Relaxed structures from a DFT study of the aqueous cleavage of the Si-O bond of Si(OH)2-O in the ring Si(OH)2O(SiH2O)2 (a cluster model of strained SiO2) by F⁻; 3 further explicit waters

They can include metastable forms and fragments. Learned potentials proposed many of the starting structures.

The reactants' complex (1 F, 12 H, 8 O and 3 Si atoms, charge -1, singlet), relaxed in B3LYP-D4 in a continuum of water:
24
pbc="F F F"
O 1.104 -1.093 -0.928
Si 0.681 -0.518 0.529
O -0.692 -1.13 1.117
O 1.897 -0.871 1.571
Si 2.915 0.037 2.496
O 2.534 1.617 2.203
Si 1.423 2.346 1.223
O 0.588 1.138 0.471
F -2.851 -0.586 -0.034
O -2.724 -2.257 -2.019
O -1.79 1.446 -1.333
O -0.658 -0.619 -2.871
H 0.471 -0.954 -1.692
H -1.58 -0.922 0.662
H 2.693 -0.265 3.922
H 4.31 -0.218 2.092
H 0.499 3.152 2.043
H 2.12 3.168 0.216
H -2.424 -3.107 -1.666
H -2.821 -1.662 -1.222
H -1.023 1.644 -0.768
H -1.036 0.208 -2.491
H -1.361 -1.288 -2.686
H -2.275 0.736 -0.834

The products' complex (1 F, 12 H, 8 O and 3 Si atoms, charge -1, singlet), relaxed in B3LYP-D4 in a continuum of water:
24
pbc="F F F"
O 0.509 -1.049 1.16
Si 1.125 0.361 1.525
O 2.385 0.845 0.6
O 0.01 1.565 1.587
Si -1.349 2.262 1.019
O -2.54 1.152 0.818
Si -2.846 -0.371 0.264
O -1.493 -1.029 -0.38
F 1.739 0.374 3.032
O 1.867 -2.696 -0.419
O -0.224 0.32 -2.442
O 2.397 -0.353 -1.815
H -0.669 -1.087 0.254
H 2.44 0.447 -0.312
H -1.06 2.9 -0.286
H -1.819 3.249 2.01
H -3.862 -0.29 -0.805
H -3.339 -1.163 1.414
H 1.383 -2.118 0.242
H 2.631 -3.048 0.062
H -0.352 1.259 -2.238
H -0.716 -0.159 -1.734
H 1.488 -0.11 -2.112
H 2.294 -1.261 -1.444

An intermediate (1 F, 12 H, 8 O and 3 Si atoms, charge -1, singlet), relaxed in B3LYP-D4 in a continuum of water:
24
pbc="F F F"
O -1.111 0.338 1.641
Si 0.444 0.885 1.267
O 1.425 1.653 2.387
O 1.096 -0.658 1.721
Si 1.8 -1.941 1.042
O 2.12 -1.576 -0.547
Si 1.771 -0.171 -1.339
O 0.942 0.806 -0.333
F -0.282 2.468 0.885
O -1.885 2.477 -1.376
O -2.049 -1.687 0.067
O -2.076 -0.19 -2.232
H -1.789 1.022 1.532
H 1.281 2.61 2.416
H 0.908 -3.125 1.063
H 3.081 -2.267 1.711
H 0.95 -0.485 -2.528
H 3.036 0.479 -1.746
H -1.291 2.481 -0.6
H -1.928 1.535 -1.656
H -1.683 -1.023 0.702
H -1.452 -2.449 0.117
H -2.024 -0.784 -1.442
H -1.284 -0.398 -2.751

A reactant or product on its own (6 H, 5 O and 3 Si atoms, singlet), relaxed in B3LYP-D4 in a continuum of water:
14
pbc="F F F"
O 1.63 1.634 1.408
Si 0.317 0.715 1.139
O -0.512 0.855 2.529
O 0.708 -0.841 0.806
Si 0.437 -1.855 -0.472
O -0.431 -0.987 -1.577
Si -1.015 0.557 -1.584
O -0.547 1.238 -0.152
H 2.289 1.741 0.706
H -1.347 0.377 2.639
H -0.353 -3.014 -0.019
H 1.727 -2.257 -1.061
H -0.416 1.307 -2.703
H -2.487 0.531 -1.656

A reactant or product on its own (1 F, 7 H, 5 O and 3 Si atoms, singlet), relaxed in B3LYP-D4 in a continuum of water:
16
pbc="F F F"
O -1.286 0.73 -1.72
Si -0.225 -0.363 -2.386
O 0.308 -1.404 -1.24
Si 0.988 -1.653 0.228
O 0.761 -0.328 1.169
Si -0.093 0.919 1.732
O 0.716 1.779 2.841
O -0.537 1.968 0.59
F -1.405 0.283 2.424
H -2.214 0.47 -1.6
H 0.898 0.451 -2.884
H -0.901 -1.149 -3.433
H 0.328 -2.814 0.852
H 2.441 -1.847 0.072
H 1.071 1.346 3.632
H -0.85 1.614 -0.278
